Relaxed surfaces of La2Bi2O7 (Fd-3m)

Miller indices refer to the conventional cell with roughly a = 11.2 Å. A slab's termination, or an adsorbate's site, needn't be the most stable one. Unless it was free, the lattice is the bulk crystal's, which may come from another functional.

A (111) slab with N added as an adsorbate (8 Bi, 8 La, 1 N and 28 O atoms), relaxed in RPBE with the first 30 atoms held:
45
Lattice="8.0281 0 0 -4.0141 6.9526 0 0 0 27.1111" pbc="T T F"
O 4.221 0.12 6.754
O 7.821 0.12 6.754
O 6.021 3.237 6.754
O 2.007 3.476 7.223
Bi 6.021 1.159 7.472
La 2.007 1.162 7.678
La 0.003 4.633 7.678
La 4.011 4.633 7.678
O -2.007 5.794 8.533
O -0.393 2.09 8.76
O 4.407 2.09 8.76
O 2.007 6.248 8.76
O 2.007 1.466 10.282
O 0.266 4.482 10.282
O 3.748 4.482 10.282
Bi 0 2.318 10.884
Bi 4.014 2.318 10.884
La -2.007 5.794 10.884
Bi 2.007 5.794 10.884
O 4.28 0.153 11.486
O 7.762 0.153 11.486
O 6.021 3.169 11.486
O 0.266 2.471 13.125
O 3.748 2.471 13.125
O 2.007 5.487 13.125
O -2.007 5.794 13.342
La 0 0 14.161
La 4.014 0 14.161
La -2.007 3.476 14.161
Bi 2.007 3.476 14.161
O 6.021 1.192 14.909
O 2.007 1.204 15.23
O 0.047 4.58 15.294
O 3.967 4.58 15.294
O 6.021 3.385 16.637
O 0.109 6.922 16.739
O 3.905 6.922 16.739
La 6.021 1.087 17.358
Bi 2.007 1.167 17.388
Bi 0.168 4.785 17.433
Bi 3.846 4.785 17.433
O 0.449 2.643 17.718
O 3.565 2.643 17.718
N -2.007 3.957 17.803
O 2.007 5.492 18.305

A (111) slab with N added as an adsorbate (8 Bi, 8 La, 1 N and 28 O atoms), relaxed in RPBE with the first 32 atoms held:
45
Lattice="8.0281 0 0 -4.0141 6.9526 0 0 0 27.1111" pbc="T T F"
O 0.289 2.485 6.804
O 3.725 2.485 6.804
O 2.007 5.46 6.804
Bi 2.007 1.15 7.209
Bi -0.008 4.639 7.209
Bi 4.022 4.639 7.209
La 6.021 1.159 7.384
O -2.007 3.641 8.115
O -3.872 6.87 8.115
O -0.142 6.87 8.115
O 2.007 1.572 9.418
O 0.358 4.428 9.418
O 3.656 4.428 9.418
O 6.021 1.159 9.63
La 0 0 10.45
La 4.014 0 10.45
La -2.007 3.476 10.45
Bi 2.007 3.476 10.45
O -2.007 5.794 11.269
O 0.266 2.471 11.486
O 3.748 2.471 11.486
O 2.007 5.487 11.486
O 4.28 0.153 13.125
O 7.762 0.153 13.125
O 6.021 3.169 13.125
Bi 0 2.318 13.727
Bi 4.014 2.318 13.727
La -2.007 5.794 13.727
Bi 2.007 5.794 13.727
O 2.007 1.466 14.33
O 0.266 4.482 14.33
O 3.748 4.482 14.33
O -2.007 5.794 16.173
La 2.007 1.268 16.727
La 0.1 4.576 16.73
La 3.915 4.576 16.73
O -0.384 2.094 16.762
O 4.398 2.094 16.762
O 2.007 6.239 16.76
O 2.007 3.471 17.282
Bi 6.021 1.158 17.752
O -2.007 4.513 18.893
N -2.007 5.786 18.936
O -3.108 6.42 18.907
O -0.906 6.42 18.907

A (111) slab with O added as an adsorbate (8 Bi, 8 La and 29 O atoms), relaxed in RPBE with the first 32 atoms held:
45
Lattice="8.0281 0 0 -4.0141 6.9526 0 0 0 27.1111" pbc="T T F"
O 0.289 2.485 6.804
O 3.725 2.485 6.804
O 2.007 5.46 6.804
Bi 2.007 1.15 7.209
Bi -0.008 4.639 7.209
Bi 4.022 4.639 7.209
La 6.021 1.159 7.384
O -2.007 3.641 8.115
O -3.872 6.87 8.115
O -0.142 6.87 8.115
O 2.007 1.572 9.418
O 0.358 4.428 9.418
O 3.656 4.428 9.418
O 6.021 1.159 9.63
La 0 0 10.45
La 4.014 0 10.45
La -2.007 3.476 10.45
Bi 2.007 3.476 10.45
O -2.007 5.794 11.269
O 0.266 2.471 11.486
O 3.748 2.471 11.486
O 2.007 5.487 11.486
O 4.28 0.153 13.125
O 7.762 0.153 13.125
O 6.021 3.169 13.125
Bi 0 2.318 13.727
Bi 4.014 2.318 13.727
La -2.007 5.794 13.727
Bi 2.007 5.794 13.727
O 2.007 1.466 14.33
O 0.266 4.482 14.33
O 3.748 4.482 14.33
O 2.056 6.303 15.842
O 4.367 2.159 15.86
O -0.355 1.971 15.988
O -1.959 5.777 16.017
La 2.099 1.21 16.9
La 0 4.669 16.971
La 4.03 4.656 16.991
Bi 5.89 1.25 17.13
O 1.997 3.511 17.383
O 4.118 0.151 17.802
O 5.941 3.314 17.862
O -3.528 6.796 18.226
O 3.119 6.816 18.511

A (111) slab with O added as an adsorbate (8 Bi, 8 La and 29 O atoms), relaxed in RPBE with the first 30 atoms held:
45
Lattice="8.0281 0 0 -4.0141 6.9526 0 0 0 27.1111" pbc="T T F"
O 4.221 0.12 6.754
O 7.821 0.12 6.754
O 6.021 3.237 6.754
O 2.007 3.476 7.223
Bi 6.021 1.159 7.472
La 2.007 1.162 7.678
La 0.003 4.633 7.678
La 4.011 4.633 7.678
O -2.007 5.794 8.533
O -0.393 2.09 8.76
O 4.407 2.09 8.76
O 2.007 6.248 8.76
O 2.007 1.466 10.282
O 0.266 4.482 10.282
O 3.748 4.482 10.282
Bi 0 2.318 10.884
Bi 4.014 2.318 10.884
La -2.007 5.794 10.884
Bi 2.007 5.794 10.884
O 4.28 0.153 11.486
O 7.762 0.153 11.486
O 6.021 3.169 11.486
O 0.266 2.471 13.125
O 3.748 2.471 13.125
O 2.007 5.487 13.125
O -2.007 5.794 13.342
La 0 0 14.161
La 4.014 0 14.161
La -2.007 3.476 14.161
Bi 2.007 3.476 14.161
O 6.021 1.16 14.914
O 2.006 1.569 15.168
O 0.357 4.421 15.168
O 3.655 4.423 15.167
O -3.676 6.755 16.448
O -0.341 6.757 16.446
O -2.013 3.695 16.585
La 6.021 1.174 17.329
Bi 2.007 0.971 17.429
Bi -0.094 4.794 17.461
Bi 4.115 4.792 17.461
O 2.002 5.826 17.798
O 3.685 2.148 17.936
O 0.329 2.151 17.932
O -2.008 6.07 18.519

A (111) slab (8 Bi, 8 La and 28 O atoms), relaxed in RPBE with the first 32 atoms held:
44
Lattice="8.0281 0 0 -4.0141 6.9526 0 0 0 27.1111" pbc="T T F"
O 0.289 2.485 6.804
O 3.725 2.485 6.804
O 2.007 5.46 6.804
Bi 2.007 1.15 7.209
Bi -0.008 4.639 7.209
Bi 4.022 4.639 7.209
La 6.021 1.159 7.384
O -2.007 3.641 8.115
O -3.872 6.87 8.115
O -0.142 6.87 8.115
O 2.007 1.572 9.418
O 0.358 4.428 9.418
O 3.656 4.428 9.418
O 6.021 1.159 9.63
La 0 0 10.45
La 4.014 0 10.45
La -2.007 3.476 10.45
Bi 2.007 3.476 10.45
O -2.007 5.794 11.269
O 0.266 2.471 11.486
O 3.748 2.471 11.486
O 2.007 5.487 11.486
O 4.28 0.153 13.125
O 7.762 0.153 13.125
O 6.021 3.169 13.125
Bi 0 2.318 13.727
Bi 4.014 2.318 13.727
La -2.007 5.794 13.727
Bi 2.007 5.794 13.727
O 2.007 1.466 14.33
O 0.266 4.482 14.33
O 3.748 4.482 14.33
O -0.393 2.09 15.851
O 4.407 2.091 15.851
O 2.007 6.248 15.851
O -2.007 5.794 16.077
La 2.006 1.161 16.934
La 0.003 4.635 16.934
La 4.013 4.633 16.934
Bi 6.021 1.159 17.138
O 2.007 3.476 17.388
O 4.222 0.119 17.858
O 7.821 0.12 17.858
O 6.021 3.237 17.858

A (111) slab with Cl added as an adsorbate (8 Bi, 1 Cl, 8 La and 28 O atoms), relaxed in RPBE with the first 30 atoms held:
45
Lattice="8.0281 0 0 -4.0141 6.9526 0 0 0 27.1111" pbc="T T F"
O 4.221 0.12 6.754
O 7.821 0.12 6.754
O 6.021 3.237 6.754
O 2.007 3.476 7.223
Bi 6.021 1.159 7.472
La 2.007 1.162 7.678
La 0.003 4.633 7.678
La 4.011 4.633 7.678
O -2.007 5.794 8.533
O -0.393 2.09 8.76
O 4.407 2.09 8.76
O 2.007 6.248 8.76
O 2.007 1.466 10.282
O 0.266 4.482 10.282
O 3.748 4.482 10.282
Bi 0 2.318 10.884
Bi 4.014 2.318 10.884
La -2.007 5.794 10.884
Bi 2.007 5.794 10.884
O 4.28 0.153 11.486
O 7.762 0.153 11.486
O 6.021 3.169 11.486
O 0.266 2.471 13.125
O 3.748 2.471 13.125
O 2.007 5.487 13.125
O -2.007 5.794 13.342
La 0 0 14.161
La 4.014 0 14.161
La -2.007 3.476 14.161
Bi 2.007 3.476 14.161
O 6.02 1.101 14.937
O 2.007 1.53 15.152
O 0.312 4.473 15.214
O 3.701 4.473 15.215
O -2.006 3.509 16.57
O -3.608 6.803 16.576
O -0.4 6.806 16.578
Bi 2.007 1.121 17.318
La 6.013 1.204 17.278
Bi 0.003 4.656 17.406
Bi 4.008 4.662 17.409
O 2.007 5.659 17.605
O 0.382 2.349 17.815
O 3.633 2.348 17.817
Cl -2.009 6.603 19.516

A (111) slab with Cl added as an adsorbate (8 Bi, 1 Cl, 8 La and 28 O atoms), relaxed in RPBE with the first 30 atoms held:
45
Lattice="8.0281 0 0 -4.0141 6.9526 0 0 0 27.1111" pbc="T T F"
O 4.221 0.12 6.754
O 7.821 0.12 6.754
O 6.021 3.237 6.754
O 2.007 3.476 7.223
Bi 6.021 1.159 7.472
La 2.007 1.162 7.678
La 0.003 4.633 7.678
La 4.011 4.633 7.678
O -2.007 5.794 8.533
O -0.393 2.09 8.76
O 4.407 2.09 8.76
O 2.007 6.248 8.76
O 2.007 1.466 10.282
O 0.266 4.482 10.282
O 3.748 4.482 10.282
Bi 0 2.318 10.884
Bi 4.014 2.318 10.884
La -2.007 5.794 10.884
Bi 2.007 5.794 10.884
O 4.28 0.153 11.486
O 7.762 0.153 11.486
O 6.021 3.169 11.486
O 0.266 2.471 13.125
O 3.748 2.471 13.125
O 2.007 5.487 13.125
O -2.007 5.794 13.342
La 0 0 14.161
La 4.014 0 14.161
La -2.007 3.476 14.161
Bi 2.007 3.476 14.161
O 5.998 1.146 14.946
O 2.02 1.548 15.169
O 3.678 4.441 15.205
O 0.343 4.451 15.169
O -0.374 6.737 16.535
O -1.98 3.75 16.573
O -3.763 6.84 16.573
La 5.952 1.119 17.302
Bi 2.036 1.137 17.383
Bi -0.004 4.671 17.383
Bi 4.064 4.664 17.404
O 3.892 2.282 17.728
O 1.916 5.706 17.728
O 0.51 2.612 17.909
Cl -1.745 5.945 19.45

A (111) slab (8 Bi, 8 La and 28 O atoms), relaxed in RPBE with the first 30 atoms held:
44
Lattice="8.0281 0 0 -4.0141 6.9526 0 0 0 27.1111" pbc="T T F"
O 4.221 0.12 6.754
O 7.821 0.12 6.754
O 6.021 3.237 6.754
O 2.007 3.476 7.223
Bi 6.021 1.159 7.472
La 2.007 1.162 7.678
La 0.003 4.633 7.678
La 4.011 4.633 7.678
O -2.007 5.794 8.533
O -0.393 2.09 8.76
O 4.407 2.09 8.76
O 2.007 6.248 8.76
O 2.007 1.466 10.282
O 0.266 4.482 10.282
O 3.748 4.482 10.282
Bi 0 2.318 10.884
Bi 4.014 2.318 10.884
La -2.007 5.794 10.884
Bi 2.007 5.794 10.884
O 4.28 0.153 11.486
O 7.762 0.153 11.486
O 6.021 3.169 11.486
O 0.266 2.471 13.125
O 3.748 2.471 13.125
O 2.007 5.487 13.125
O -2.007 5.794 13.342
La 0 0 14.161
La 4.014 0 14.161
La -2.007 3.476 14.161
Bi 2.007 3.476 14.161
O 6.021 1.158 14.783
O 2.007 1.58 15.192
O 0.365 4.422 15.193
O 3.649 4.423 15.193
O -2.007 3.537 16.483
O -3.959 6.92 16.484
O -0.055 6.92 16.484
La 6.021 1.156 17.144
Bi 2.007 1.166 17.411
Bi 0.007 4.628 17.411
Bi 4.006 4.628 17.411
O 0.344 2.515 17.839
O 3.67 2.514 17.839
O 2.007 5.395 17.837
